Relaxed structures: amorphous SiO2/HfO2 with an oxide layer of 75% Mg and 25% In

Each slab has the added oxide between SiO2 below and HfO2 above. Learned potentials melted, quenched and relaxed it. DFT then relaxed only its middle, for up to 12 steps.

A slab (Hf24In2Mg6O105Si24), relaxed in r2SCAN:
161
Lattice="10.5 0 0 0 10.5 0 0 0 28" pbc="T T F"
O 2.17 0.05 5.139
O 9.89 1.242 5.098
O 4.675 0.869 5.164
O 7.197 1.579 5.341
O 4.207 8.718 5.501
O 5.341 3.475 5.62
Si 0.76 0.581 5.792
Si 3.661 10.243 5.769
Si 5.706 1.906 5.884
O 4.379 6.017 5.878
O 2.787 3.875 5.981
Si 8.631 1.666 6.092
Si 4.265 4.461 6.333
Si 4.683 7.5 6.491
O 0.191 9.733 6.498
O 0.354 4.46 6.649
O 1.183 1.843 6.717
O 8.65 3.185 6.681
O 6.298 7.531 6.753
Si 1.56 3.396 6.928
O 8.454 5.859 7.056
O 8.646 0.603 7.334
Si 9.352 4.511 7.285
O 3.704 10.429 7.394
O 5.608 1.663 7.501
Si 7.62 7.162 7.64
O 8.622 8.437 7.637
Si 9.533 9.768 7.641
O 3.813 7.754 7.847
O 4.452 4.374 7.958
Si 4.726 0.668 8.424
O 2.054 3.38 8.474
O 9.582 4.357 8.881
Si 3.61 3.369 9.023
O 10.36 9.806 9.004
O 7.145 6.961 9.151
O 3.883 1.762 9.263
O 5.711 10.308 9.306
Si 3.449 7.901 9.459
O 2.282 9.066 9.845
O 2.782 6.521 10.073
Si 0.651 9.022 10.15
O 4.8 8.24 10.288
O 6.425 4.863 10.385
O 0.394 7.438 10.354
O 4.018 3.838 10.536
Si 9.617 4.56 10.45
Si 7.224 6.269 10.611
Si 5.941 9.395 10.639
O 7.623 9.338 10.668
O 0.679 4.873 10.802
O 8.771 5.848 10.918
Si 1.409 6.303 10.942
O 8.939 3.286 11.165
Si 5.432 4.036 11.329
O 10.352 9.695 11.439
O 6.294 2.631 11.673
Si 8.73 9.903 11.726
O 6.664 7.08 11.843
O 8.402 0.959 12.041
O 5.51 10.148 11.995
Si 7.909 2.51 12.148
O 1.651 6.5 12.542
O 5.113 4.787 12.712
Mg 4.359 1.057 12.762
O 2.384 1.181 12.862
O 0.512 3.325 13.237
O 8.513 9.144 13.164
Mg 6.554 6.072 13.529
O 8.041 3.163 13.639
Si 1.273 2.045 13.72
Mg 6.106 9.592 13.803
Mg 9.755 4.604 13.939
O 8.733 6.335 13.929
Mg 1.93 10.004 13.926
O 0.229 0.764 14.117
Si 1.888 6.544 14.145
Si 8.361 7.855 14.294
O 4.144 9.939 14.321
O 4.798 2.245 14.368
O 6.743 7.874 14.53
O 7.143 0.607 14.553
In 4.242 4.284 14.58
O 3.434 6.255 14.573
O 1.747 8.118 14.611
O 0.946 5.546 15.034
Hf 9.034 0.198 15.06
O 2.09 2.353 15.147
O 6.295 4.796 15.099
O 9.24 8.659 15.407
Hf 6.918 2.536 15.478
Hf 3.64 8.451 15.829
Hf 3.836 1.084 15.899
O 2.201 10.218 15.931
O 8.685 1.849 16.162
Mg 0.704 8.729 16.525
O 5.718 1.455 16.7
O 4.443 3.998 16.71
O 4.792 7.028 16.817
In 0.904 1.681 16.9
O 4.528 9.874 16.916
O 10.209 10.461 16.867
O 10.428 3.582 17.023
Hf 6.086 5.402 17.04
O 10.378 7.007 17.122
Hf 0.848 5.313 17.175
O 7.36 3.806 17.262
O 2.426 7.888 17.376
O 2.822 1.962 17.597
O 7.437 6.612 17.742
O 7.474 9.586 17.944
Hf 5.808 0.108 18.331
O 2.448 5.16 18.319
Hf 8.838 3.206 18.481
Hf 3.808 3.442 18.525
Hf 9.04 0.06 18.597
Hf 3.809 7.082 18.596
Hf 9.061 7.078 18.595
O 7.694 1.578 18.826
O 9.92 5.224 18.95
O 10.298 1.769 18.951
O 5.019 5.293 18.958
O 4.983 1.877 19.133
O 4.942 8.71 19.117
O 10.023 8.81 19.095
O 3.691 0.021 20.704
O 8.941 0.019 20.697
O 3.7 3.515 20.703
O 8.951 3.508 20.699
O 3.693 7.024 20.707
O 8.944 7.018 20.7
O 0.969 0.019 20.898
O 6.218 0.017 20.899
O 0.978 3.516 20.891
O 6.227 3.517 20.891
O 0.971 7.018 20.898
O 6.219 7.019 20.901
Hf 5.106 1.768 21.186
Hf 10.356 1.768 21.183
Hf 5.111 5.266 21.187
Hf 10.362 5.264 21.182
Hf 5.104 8.77 21.192
Hf 10.356 8.769 21.184
Hf 2.439 0.019 22.288
Hf 7.692 0.017 22.284
Hf 2.443 3.516 22.285
Hf 7.695 3.513 22.282
Hf 2.442 7.018 22.289
Hf 7.694 7.016 22.285
O 1.292 1.771 22.713
O 3.735 1.769 22.66
O 6.544 1.769 22.712
O 8.985 1.763 22.657
O 1.298 5.266 22.711
O 3.738 5.267 22.656
O 6.55 5.264 22.712
O 8.989 5.263 22.65
O 1.292 8.769 22.711
O 3.733 8.774 22.664
O 6.545 8.767 22.714
O 8.985 8.768 22.655

A slab (Hf24In2Mg6O105Si24), relaxed in r2SCAN:
161
Lattice="10.5 0 0 0 10.5 0 0 0 28" pbc="T T F"
O 2.688 8.373 5.116
O 8.114 7.74 5.213
O 5.634 8.903 5.155
O 8.917 5.226 5.448
O 0.233 7.231 5.437
O 9.83 2.774 5.66
O 2.514 5.866 5.786
Si 4.132 8.754 5.818
O 1.936 1.716 5.936
O 7.098 3.295 5.864
Si 9.237 6.753 5.876
Si 1.753 7.309 5.963
Si 7.04 8.724 5.96
O 4.581 2.198 6.125
O 4.945 4.82 6.106
Si 8.638 3.799 6.161
O 7.721 10.191 6.179
O 3.812 10.216 6.425
O 10.269 0.332 6.532
Si 0.407 1.832 6.487
Si 5.612 3.394 6.529
Si 3.354 1.25 6.637
Si 3.883 5.871 6.681
O 4.424 7.41 6.706
Si 8.854 0.055 7.291
O 9.16 6.843 7.499
O 6.888 8.104 7.481
O 1.863 7.658 7.583
O 8.757 3.938 7.788
O 0.353 2.418 8.026
O 8.46 1.379 8.141
O 5.71 3.415 8.134
O 3.043 1.366 8.205
O 3.432 5.638 8.236
O 9.001 9.326 8.336
Si 8.254 7.881 8.353
Si 9.342 2.672 8.619
Si 2.546 6.866 8.861
O 3.524 7.972 9.53
Si 5.588 2.929 9.692
Si 2.888 1.438 9.796
O 1.418 6.337 9.892
O 7.952 7.497 9.865
O 6.662 1.74 10.103
O 5.383 9.938 10.078
O 4.177 2.327 10.211
O 9.602 2.973 10.188
O 1.583 2.108 10.391
O 2.895 10.425 10.378
Si 3.961 9.219 10.461
O 5.806 4.248 10.598
Si 6.437 0.348 10.923
Si 0.406 2.847 11.227
Si 8.37 8.363 11.17
O 7.668 9.806 11.156
Si 0.78 5.89 11.316
O 9.935 8.63 11.32
O 9.648 5.957 11.404
O 1.081 4.334 11.567
O 4.178 8.619 11.931
Si 5.907 4.516 12.194
O 7.531 4.633 12.447
O 1.284 7.053 12.407
O 7.738 7.341 12.362
O 6.071 0.722 12.458
O 0.032 2.084 12.554
Si 8.585 5.859 12.625
Mg 5.724 7.66 12.629
O 5.143 5.823 12.694
Si 0.311 8.473 12.69
O 1.417 9.614 12.8
O 5.42 3.221 13.055
Mg 2.847 8.216 13.28
Mg 1.004 0.845 13.63
Si 5.94 1.79 13.688
O 9.24 5.484 14.034
O 9.898 8.264 13.951
O 5.103 8.085 14.38
O 4.64 1.329 14.529
O 7.223 1.993 14.646
Mg 8.094 3.836 14.642
Mg 3.406 2.974 14.892
O 1.984 1.639 15.041
O 3.106 4.938 15.088
In 4.81 6.117 15.082
O 2.567 8.726 15.099
O 6.671 5.115 15.173
In 4.354 9.873 15.196
Mg 9.83 6.89 15.251
O 0.772 6.773 16.602
O 5.941 10.207 16.639
O 8.53 3.438 16.658
O 0.802 3.407 16.816
O 8.558 6.964 16.784
O 0.751 10.278 16.836
O 3.327 3.156 16.897
O 3.346 6.835 16.906
O 5.994 6.918 16.911
O 8.43 10.288 16.91
O 3.289 10.383 16.946
O 6.034 3.281 16.973
Hf 2.071 5.039 17.031
Hf 1.957 8.559 17.042
Hf 1.857 1.562 17.068
Hf 7.193 1.583 17.053
Hf 7.081 5.067 17.174
Hf 7.198 8.6 17.292
Hf 9.853 3.39 18.298
Hf 4.598 3.248 18.433
Hf 9.878 6.798 18.399
Hf 9.862 10.32 18.35
Hf 4.587 6.861 18.465
O 0.439 8.511 18.544
Hf 4.576 10.337 18.477
O 5.763 1.459 18.554
O 0.39 1.604 18.552
O 0.491 5.135 18.56
O 5.662 5.092 18.637
O 8.387 1.687 18.718
O 5.745 8.634 18.714
O 3.162 5.034 18.785
O 8.44 5.099 18.792
O 3.164 8.581 18.816
O 3.183 1.552 18.88
O 8.418 8.56 18.877
O 4.301 3.337 20.512
O 9.552 3.329 20.514
O 4.307 6.829 20.512
O 9.556 6.832 20.512
O 4.306 10.327 20.515
O 9.555 10.329 20.514
O 1.776 3.33 20.709
O 7.026 3.331 20.708
O 1.782 6.832 20.704
O 7.031 6.832 20.711
O 1.779 10.331 20.709
O 7.029 10.329 20.706
Hf 2.892 1.581 20.998
Hf 8.143 1.581 20.998
Hf 2.895 5.081 20.996
Hf 8.143 5.081 20.997
Hf 2.898 8.582 20.998
Hf 8.148 8.581 20.999
Hf 0.306 3.329 22.098
Hf 5.555 3.331 22.096
Hf 0.313 6.83 22.093
Hf 5.56 6.83 22.098
Hf 0.31 10.328 22.098
Hf 5.563 10.329 22.096
O 1.456 1.579 22.525
O 4.266 1.586 22.467
O 6.706 1.579 22.521
O 9.515 1.581 22.471
O 1.456 5.081 22.519
O 4.263 5.084 22.473
O 6.705 5.079 22.522
O 9.516 5.083 22.468
O 1.463 8.579 22.521
O 4.271 8.58 22.472
O 6.712 8.582 22.523
O 9.522 8.582 22.471

A slab (Hf24In2Mg6O105Si24), relaxed in r2SCAN:
161
Lattice="10.5 0 0 0 10.5 0 0 0 28" pbc="T T F"
O 8.064 9.692 5.02
O 6.904 7.275 5.262
O 8.141 2.042 5.462
O 1.685 6.778 5.531
O 9.667 7.594 5.536
O 1.143 9.414 5.525
O 4.306 6.373 5.658
Si 8.178 8.204 5.726
O 1.596 1.596 5.839
O 2.412 4.269 5.899
Si 8.206 0.493 6.015
Si 0.683 7.931 6.059
O 10.346 3.455 6.214
Si 2.838 5.842 6.185
Si 5.647 7.048 6.314
Si 0.858 0.258 6.407
O 9.749 0.4 6.529
Si 1.409 3.101 6.472
Si 8.802 3.103 6.538
O 8.108 4.556 6.713
O 5.395 8.51 7.043
O 6.993 0.261 7.11
O 7.948 8.412 7.346
O 6.148 6.028 7.462
O 0.767 7.976 7.69
O 2.857 6.079 7.779
Si 6.639 9.309 7.779
O 8.52 2.298 7.935
O 1.36 10.481 7.93
Si 7.375 5.182 8.03
O 1.627 2.932 8.059
Si 0.899 9.18 8.78
O 6.852 3.969 8.964
O 8.238 6.128 9.07
Si 7.641 2.582 9.29
O 6.291 9.341 9.33
Si 3.201 5.926 9.362
O 10.003 9.545 9.507
O 6.571 1.427 9.639
Si 2.063 3.294 9.555
O 3.327 4.299 9.585
O 4.438 6.768 9.787
O 2 8.894 9.914
Si 5.851 0.124 10.231
O 4.257 0.337 10.19
O 0.733 3.962 10.215
O 1.873 6.265 10.32
O 2.429 2.093 10.542
O 8.573 2.663 10.618
Si 8.431 6.531 10.646
O 8.386 8.164 10.922
Si 0.789 5.335 11.048
Mg 5.742 7.256 10.971
Si 9.514 9.338 11.038
O 9.858 6.026 11.141
Si 3.329 1.037 11.329
O 7.203 6.005 11.548
Si 1.848 9.01 11.523
O 9.062 0.266 11.643
O 6.243 10.098 11.683
O 0.282 8.789 11.91
Si 8.835 1.843 12.003
O 2.278 10.498 11.981
O 2.822 7.982 12.259
O 4.3 1.547 12.54
O 1.081 4.96 12.638
O 10.174 2.508 12.691
O 5.162 7.016 12.804
O 7.568 1.978 13.02
Si 3.926 7.842 13.444
Hf 5.732 0.198 13.504
Si 0.624 3.564 13.472
In 6.763 6.042 13.771
O 2.069 3.08 13.941
O 4.381 9.325 13.928
Mg 3.918 2.531 14.229
O 8.466 7.171 14.177
O 7.49 10.169 14.318
Mg 2.786 5.081 14.49
O 3.211 7.002 14.608
O 10.234 4.222 14.705
Mg 10 6.229 14.811
O 4.486 4.275 14.928
O 5.378 1.425 15.077
In 7.54 2.406 15.053
O 7.085 4.437 15.053
O 6.179 7.593 15.37
Hf 7.91 8.679 15.389
O 0.421 7.743 15.49
Mg 2.339 8.087 15.945
O 1.853 4.74 16.151
O 9.234 2.131 16.346
Hf 5.519 4.41 16.626
Hf 0.043 3.923 16.795
O 9.193 9.439 16.898
O 6.516 2.592 17.03
O 9.682 5.856 16.982
O 6.6 9.515 16.976
O 1.323 9.683 16.976
O 1.204 2.242 17.054
Mg 5.439 0.776 17.184
O 6.787 5.97 17.246
Hf 10.425 0.655 17.339
O 4.204 5.968 17.285
Hf 5.446 7.654 17.265
O 3.797 8.755 17.287
Si 2.637 5.271 17.528
O 1.915 6.757 17.498
Hf 0.091 7.695 17.482
O 3.775 3.712 17.654
O 3.719 0.869 18.188
O 9.211 3.892 18.448
Hf 2.552 2.439 18.581
O 1.568 4.398 18.625
Hf 8.164 5.718 18.61
Hf 7.808 9.513 18.641
Hf 2.547 9.643 18.602
Hf 7.743 2.462 18.658
O 8.857 7.666 18.688
O 9.035 0.771 18.751
O 6.514 0.771 19.041
O 1.222 0.779 19.073
O 6.688 4.235 19.106
O 6.293 8.019 19.07
O 1.073 8.305 19.158
O 2.442 2.595 20.718
O 7.698 2.592 20.727
O 2.446 6.091 20.718
O 7.697 6.085 20.723
O 2.442 9.588 20.718
O 7.691 9.594 20.725
O 5.168 2.591 20.912
O 10.418 2.595 20.923
O 5.17 6.091 20.92
O 10.419 6.095 20.915
O 5.166 9.594 20.92
O 10.412 9.591 20.91
Hf 1.028 0.841 21.198
Hf 6.282 0.843 21.209
Hf 1.033 4.345 21.204
Hf 6.284 4.34 21.206
Hf 1.032 7.845 21.2
Hf 6.28 7.842 21.206
Hf 3.694 2.59 22.302
Hf 8.946 2.592 22.313
Hf 3.694 6.09 22.306
Hf 8.947 6.091 22.308
Hf 3.691 9.591 22.305
Hf 8.946 9.59 22.307
O 2.395 0.841 22.671
O 4.837 0.846 22.73
O 7.648 0.845 22.686
O 10.09 0.837 22.726
O 2.397 4.346 22.681
O 4.839 4.337 22.725
O 7.649 4.341 22.684
O 10.092 4.346 22.731
O 2.399 7.843 22.675
O 4.84 7.84 22.731
O 7.651 7.841 22.677
O 10.093 7.844 22.728

A slab (Hf24In2Mg6O105Si24), relaxed in r2SCAN:
161
Lattice="10.5 0 0 0 10.5 0 0 0 28" pbc="T T F"
O 3.106 8.949 5.079
O 0.48 10.253 5.108
O 5.95 8.423 5.23
O 4.925 0.256 5.559
O 8.492 9.428 5.667
O 8.967 1.576 5.808
Si 4.584 9.181 5.757
Si 1.683 9.349 5.802
O 7.892 6.78 5.905
Si 9.61 0.079 5.986
Si 7.364 8.308 6.074
O 0.907 7.991 6.195
O 6.48 2.259 6.322
O 8.209 4.13 6.498
O 10.202 5.732 6.618
Si 8.014 2.541 6.73
Si 5.309 1.259 6.763
Si 8.597 5.654 6.849
O 3.987 2.076 7.132
O 2.145 10.183 7.114
Si 0.682 6.831 7.274
O 4.511 8.769 7.351
O 10.131 0.107 7.544
O 2.105 6.207 7.645
O 7.072 8.589 7.657
O 5.833 0.377 8.026
Si 1.116 0.447 8.107
O 1.533 2.036 8.092
O 8.243 2.182 8.302
Si 3.064 2.583 8.33
Si 5.747 9.278 8.296
O 3.358 4.165 8.398
O 8.265 6.064 8.399
O 0.012 7.313 8.678
Si 2.675 5.5 8.965
Si 9.148 6.907 9.454
O 1.257 4.935 9.568
O 1.255 10.487 9.635
O 3.651 1.873 9.722
Si 7.824 1.873 9.835
O 8.436 8.267 9.936
O 5.625 8.985 9.885
O 8.765 0.563 10.037
O 6.309 1.358 10.044
O 3.391 6.246 10.226
O 1.906 8.225 10.638
Si 4.907 1.682 10.738
O 9.545 5.935 10.689
Si 8.691 9.641 10.749
O 7.833 3.11 10.904
Si 0.399 5.073 10.902
Si 1.231 9.648 10.995
O 0.184 3.578 11.399
Si 2.517 6.967 11.447
O 10.146 9.387 11.425
Si 5.853 9.485 11.438
O 5.175 3.042 11.547
O 4.773 0.257 11.647
O 7.43 9.761 11.759
O 1.329 5.923 11.96
Si 6.696 3.559 12.067
O 6.799 5.17 12.224
O 1.856 10.24 12.352
O 9.845 1.336 12.623
O 5.384 8.434 12.579
Si 10.419 2.822 12.785
O 3.063 7.422 12.877
Mg 3.522 9.364 13.184
Mg 10.49 10.074 13.321
In 6.169 6.662 13.396
O 6.904 2.785 13.451
O 1.326 2.871 13.679
O 9.387 3.643 13.688
O 8.168 7.223 13.918
O 0.2 8.241 13.943
Mg 8.37 5.134 14.143
Mg 1.563 6.639 14.129
O 2.829 5.171 14.629
Mg 1.938 1.082 14.659
In 8.599 1.875 14.698
O 3.492 2.525 14.659
Si 2.356 3.641 14.733
Si 9.503 7.557 14.785
Mg 5.465 2.527 14.919
O 6.533 5.253 14.888
O 10.177 6.01 14.934
O 3.201 10.135 14.877
O 10.339 0.507 15.007
O 6.848 0.924 15.143
O 9.23 8.421 16.161
O 8.759 3.422 16.334
O 1.612 3.711 16.258
O 5.014 3.824 16.595
O 5.11 9.12 16.636
O 1.674 1.062 16.698
O 1.582 9.011 16.722
O 4.905 1.183 16.772
O 1.574 6.261 16.781
O 4.974 6.39 16.761
Hf 6.608 0.002 16.908
Hf 10.32 5.021 16.942
Hf 6.64 5.119 16.95
O 8.505 5.992 16.895
Hf 3.345 10.189 16.898
O 8.594 0.695 17.018
Hf 3.334 5.156 16.996
Hf 10.455 10.243 16.953
O 7.042 8.82 18.145
Hf 1.612 2.376 18.231
Hf 8.617 2.369 18.174
Hf 8.638 7.606 18.201
Hf 5.136 7.782 18.228
Hf 5.01 2.501 18.264
O 6.893 3.563 18.268
O 10.38 3.558 18.33
Hf 1.571 7.7 18.262
O 3.228 3.659 18.375
O 3.361 8.808 18.46
O 10.253 8.814 18.492
O 10.347 6.261 18.648
O 3.295 1.091 18.704
O 6.699 1.099 18.662
O 10.445 1.054 18.655
O 3.312 6.312 18.691
O 6.735 6.339 18.678
O 1.566 2.227 20.343
O 5.067 2.226 20.347
O 8.567 2.227 20.347
O 5.067 7.474 20.35
O 8.571 7.478 20.349
O 1.568 7.478 20.352
O 5.07 4.948 20.543
O 1.571 4.951 20.542
O 8.57 4.951 20.547
O 1.571 10.199 20.545
O 5.071 10.198 20.541
O 8.569 10.199 20.543
Hf 3.321 0.812 20.827
Hf 6.821 0.814 20.83
Hf 10.319 0.814 20.828
Hf 3.321 6.065 20.832
Hf 6.82 6.063 20.831
Hf 10.32 6.066 20.834
Hf 1.57 3.476 21.929
Hf 5.069 3.476 21.933
Hf 8.57 3.476 21.933
Hf 1.569 8.728 21.937
Hf 5.069 8.727 21.933
Hf 8.569 8.727 21.934
O 3.319 2.18 22.298
O 6.82 2.18 22.304
O 10.319 2.181 22.3
O 3.321 7.431 22.305
O 6.82 7.431 22.303
O 10.319 7.432 22.308
O 3.319 4.622 22.357
O 6.818 4.621 22.359
O 10.322 4.621 22.357
O 3.321 9.873 22.358
O 6.818 9.872 22.358
O 10.319 9.875 22.357

A slab (Hf24In2Mg6O105Si24), relaxed in r2SCAN:
161
Lattice="10.5 0 0 0 10.5 0 0 0 28" pbc="T T F"
O 5.563 3.87 5.11
O 8.309 4.967 5.124
O 2.836 3.386 5.344
O 0.028 6.51 5.384
O 0.514 9.245 5.499
O 0.252 3.848 5.608
O 1.137 1.319 5.802
Si 7.028 4.199 5.812
Si 9.777 5.136 5.846
O 6.629 0.207 6.004
O 9.182 0.542 6.023
O 7.637 2.713 6.02
Si 4.324 3.213 5.986
O 4.456 1.588 6.115
Si 1.472 2.885 6.081
Si 0.607 7.782 6.214
O 4.326 9.26 6.163
Si 0.201 0.11 6.335
Si 7.81 1.194 6.52
O 2.194 7.564 6.532
Si 5.103 0.162 6.556
O 6.644 5.121 7.107
Si 3.623 8.075 7.103
O 4.559 6.758 7.316
O 4.365 4.037 7.409
O 9.522 5.233 7.433
O 10.154 7.907 7.537
O 1.792 2.909 7.672
Si 5.218 5.362 7.875
O 0.399 10.289 7.956
O 7.838 1.337 8.122
O 5.194 0.178 8.164
O 3.38 8.829 8.528
Si 10.381 8.952 8.769
Si 9.497 4.809 8.959
O 8.185 3.898 9.123
Si 1.718 3.341 9.23
Si 4.689 9.513 9.245
Si 7.974 2.319 9.368
O 0.221 3.888 9.439
O 5.511 5.521 9.441
O 2.644 4.646 9.596
O 0.992 8.115 9.656
O 5.467 8.141 9.653
O 9.195 9.145 9.849
O 9.577 6.143 9.867
O 9.275 1.757 10.144
O 6.648 2.319 10.305
O 2.037 2.229 10.415
Si 5.373 6.742 10.539
Si 0.18 7.079 10.581
O 4.616 10.336 10.652
Si 2.675 5.3 11.086
O 7.231 9.877 11.079
O 3.849 6.382 11.187
O 1.245 6.119 11.396
Si 8.762 9.27 11.527
Si 9.551 1.649 11.713
O 6.401 6.851 11.705
O 9.961 7.824 11.83
Si 5.81 10.208 11.765
Si 6.67 2.574 11.889
O 9.693 0.083 12.027
Si 1.94 2.527 12.063
O 2.509 4.08 12.162
O 0.283 2.51 12.321
O 8.273 2.502 12.405
O 6.019 1.195 12.508
O 5.918 3.783 12.56
O 5.279 9.355 13.031
O 8.204 8.851 13.05
O 2.567 1.623 13.245
In 0.106 6.346 13.373
Mg 6.539 7.793 13.388
O 9.223 4.934 13.815
Mg 3.737 10.033 14.097
Mg 6.559 1.113 14.434
O 6.589 6.057 14.381
Hf 5.626 4.354 14.49
O 8.491 0.974 14.56
Hf 9.085 3.077 14.586
O 1.748 6.505 14.556
O 3.725 4.006 14.799
O 0.523 9.568 14.824
Hf 9.063 9.578 14.808
O 4.721 1.02 15.031
O 6.955 2.976 15.058
O 9.745 7.376 15.058
O 0.29 2.626 15.347
In 2.364 2.481 15.383
O 7.305 8.325 15.376
O 3.28 8.637 15.375
Hf 8.189 6.265 15.607
Mg 2.818 5.42 15.708
Hf 1.206 8.028 15.864
O 8.748 4.353 16.31
O 5.818 4.888 16.617
Si 4.724 0.926 16.665
O 8.863 9.814 16.845
O 1.854 4.128 16.881
O 5.377 9.928 16.893
O 3.121 1.152 16.973
Hf 7.109 3.339 17.318
O 3.337 6.53 17.302
O 5.651 2.007 17.365
Mg 10.459 3.245 17.399
Hf 3.856 8.543 17.355
Hf 7.128 8.723 17.403
O 1.888 9.128 17.361
O 0.611 6.758 17.546
O 8.105 6.905 17.518
O 8.604 2.178 17.747
O 0.516 1.541 18.134
O 5.561 7.588 18.104
Hf 1.871 5.41 18.441
Hf 9.193 0.439 18.546
Hf 5.327 5.641 18.489
Hf 1.879 0.205 18.585
Mg 9.47 6.2 18.74
O 6.986 4.494 18.942
O 0.127 4.539 18.992
O 3.73 4.617 19.039
O 3.661 9.684 19.015
O 7.495 9.788 19.011
O 0.185 9.701 19.107
O 1.967 0.509 20.666
O 5.472 0.506 20.665
O 8.97 0.51 20.666
O 1.976 5.759 20.679
O 5.475 5.758 20.679
O 8.978 5.763 20.685
O 1.971 3.232 20.87
O 5.474 3.231 20.867
O 8.974 3.236 20.874
O 1.976 8.479 20.863
O 5.474 8.477 20.863
O 8.975 8.482 20.871
Hf 0.226 9.598 21.147
Hf 3.725 9.596 21.145
Hf 7.223 9.595 21.149
Hf 0.224 4.35 21.167
Hf 3.724 4.347 21.159
Hf 7.223 4.35 21.164
Hf 1.97 1.757 22.254
Hf 5.472 1.757 22.252
Hf 8.971 1.757 22.255
Hf 1.977 7.013 22.261
Hf 5.475 7.011 22.262
Hf 8.977 7.014 22.267
O 0.219 0.463 22.622
O 3.722 0.464 22.617
O 7.22 0.463 22.622
O 0.232 5.717 22.642
O 3.727 5.716 22.634
O 7.225 5.716 22.639
O 0.221 2.904 22.688
O 3.722 2.905 22.683
O 7.22 2.904 22.686
O 0.229 8.16 22.681
O 3.725 8.161 22.682
O 7.223 8.159 22.683

A slab (Hf24In2Mg6O105Si24), relaxed in r2SCAN:
161
Lattice="10.5 0 0 0 10.5 0 0 0 28" pbc="T T F"
O 8.124 0.929 5.086
O 7.974 6.078 5.23
O 9.106 3.44 5.287
O 7.489 8.835 5.303
O 5.513 0.102 5.399
O 0.269 1.223 5.358
Si 9.298 1.867 5.724
Si 7.098 10.354 5.748
O 2.879 0.58 5.898
O 4.642 2.486 5.991
Si 8.251 4.642 6.009
O 5.643 7.14 6.023
Si 7.268 7.373 5.984
O 6.774 4.021 6.208
O 4.247 4.987 6.245
O 1.047 9.253 6.163
Si 1.318 0.357 6.279
Si 4.408 0.924 6.283
O 2.831 7.26 6.342
Si 5.257 3.793 6.677
Si 4.265 6.544 6.666
Si 1.547 7.996 7.069
O 9.171 1.807 7.344
O 7.22 0.104 7.36
O 9.016 5.047 7.398
O 0.276 7.023 7.352
O 8.074 7.434 7.417
O 1.049 0.831 7.816
O 4.71 0.629 7.873
Si 9.333 6.546 7.972
O 5.75 8.758 8.176
O 5.366 3.629 8.29
O 4.401 6.579 8.288
Si 6.03 10.327 8.414
Si 10.263 1.562 8.497
O 2.059 8.61 8.477
O 2.837 3.448 8.85
O 0.232 3.002 9.043
Si 5.071 7.7 9.29
Si 4.36 3.26 9.477
O 9.518 0.708 9.625
O 9.437 6.564 9.55
Si 1.478 3.591 9.848
O 6.815 0.047 9.855
Si 2.341 9.014 9.962
O 2.36 0.103 10.087
O 4.277 1.813 10.234
O 3.874 8.441 10.261
O 0.879 4.98 10.513
O 6.009 7.264 10.53
Si 8.291 0.321 10.641
O 4.947 4.186 10.654
O 1.107 8.425 10.781
Si 9.957 5.762 10.87
Si 2.953 1.274 11.002
O 1.854 2.546 11.068
O 8.928 9.39 11.249
O 8.675 4.881 11.321
O 8.037 1.49 11.699
Mg 7.32 6.371 11.793
Si 10.311 8.617 11.769
O 9.921 7.009 11.958
Mg 5.16 8.194 12.221
Si 4.943 3.991 12.261
O 2.947 0.844 12.519
O 3.429 4.468 12.601
In 8.322 3.264 12.7
O 6.135 4.973 12.762
O 5.213 2.505 12.865
O 0.427 9.385 13.016
Mg 1.409 2.152 13.192
O 10.247 3.137 13.325
O 6.784 7.601 13.316
O 3.777 8.449 13.52
Mg 2.354 9.842 13.672
O 5.946 0.145 14.078
Si 2.962 4.838 14.115
Si 5.443 1.668 14.3
O 8.207 4.793 14.286
O 2.091 6.165 14.27
O 2.08 3.574 14.588
O 1.542 0.829 14.728
O 4.386 5.268 14.825
Hf 6.418 5.674 14.793
Mg 10.322 9.684 14.813
Hf 7.136 9.125 14.864
O 8.714 0.438 15.029
O 6.471 2.644 15.102
In 10.053 4.143 15.125
Hf 3.307 7.453 15.186
O 8.886 8.322 15.299
O 4.179 1.789 15.374
O 1.747 8.687 15.408
O 5.682 7.506 15.576
Hf 2.155 2.119 16.083
O 10.44 2.3 16.229
Si 9.287 1.113 16.424
O 6.546 4.814 16.657
O 0.235 5.121 16.69
Hf 5.47 2.947 16.911
O 6.975 9.207 16.905
O 10.262 10.229 16.866
O 3.776 9.349 17.008
O 3.595 3.656 17.127
O 3.525 6.765 17.171
Hf 1.564 9.311 17.367
O 8.158 1.492 17.465
Hf 8.975 8.486 17.456
O 2.258 0.904 17.616
Hf 5.29 8.124 17.569
O 0.376 7.726 17.889
O 8.451 6.662 17.966
O 5.397 1.382 18.094
Hf 3.76 5.245 18.489
Hf 0.043 5.678 18.503
Hf 7.193 5.285 18.634
Hf 3.866 0.22 18.687
Mg 7.196 0.312 18.704
O 5.555 6.576 18.747
O 5.491 4.027 18.933
O 1.879 4.824 18.997
O 8.985 4.409 19.062
O 8.675 9.444 19.075
O 5.435 9.456 19.094
O 2.317 9.33 19.153
O 0.207 0.23 20.733
O 3.707 0.237 20.73
O 7.207 0.237 20.732
O 0.211 5.48 20.737
O 3.708 5.489 20.734
O 7.207 5.49 20.737
O 0.209 2.954 20.927
O 3.708 2.962 20.93
O 7.211 2.964 20.925
O 0.208 8.204 20.918
O 3.709 8.211 20.932
O 7.207 8.211 20.93
Hf 1.958 4.076 21.219
Hf 5.459 4.08 21.215
Hf 8.961 4.078 21.218
Hf 1.957 9.325 21.211
Hf 5.457 9.328 21.217
Hf 8.958 9.327 21.212
Hf 0.207 1.487 22.318
Hf 3.707 1.489 22.315
Hf 7.208 1.494 22.314
Hf 0.208 6.742 22.316
Hf 3.707 6.74 22.321
Hf 7.207 6.743 22.321
O 1.956 0.195 22.683
O 5.455 0.199 22.686
O 8.957 0.197 22.685
O 1.956 2.636 22.747
O 5.46 2.64 22.74
O 8.958 2.639 22.744
O 1.96 5.447 22.691
O 5.456 5.449 22.689
O 8.958 5.449 22.69
O 1.953 7.889 22.742
O 5.458 7.891 22.749
O 8.961 7.891 22.741
